Relaxed structures from a DFT study of gaseous BiOF; name: fluorooxobismuth

They can include metastable forms and fragments. An ion may have rearranged or come apart. Learned potentials proposed many of the starting structures.

The neutral form of BiOF (1 Bi, 1 F and 1 O atoms, singlet), relaxed in ωB97X-D3(BJ):
3
pbc="F F F"
Bi -0.736 0.349 0.119
O 0.374 0.568 -1.367
F 0.362 -0.917 1.248

The cation of BiOF (1 Bi, 1 F and 1 O atoms, charge +1, doublet), relaxed in ωB97X-D3(BJ):
3
pbc="F F F"
Bi -0.819 0.398 0.062
O 0.655 0.388 -1.308
F 0.164 -0.786 1.246

The anion of BiOF (1 Bi, 1 F and 1 O atoms, charge -1, doublet), relaxed in ωB97X-D3(BJ):
3
pbc="F F F"
Bi -0.77 0.326 0.144
O 0.302 0.644 -1.431
F 0.468 -0.969 1.287
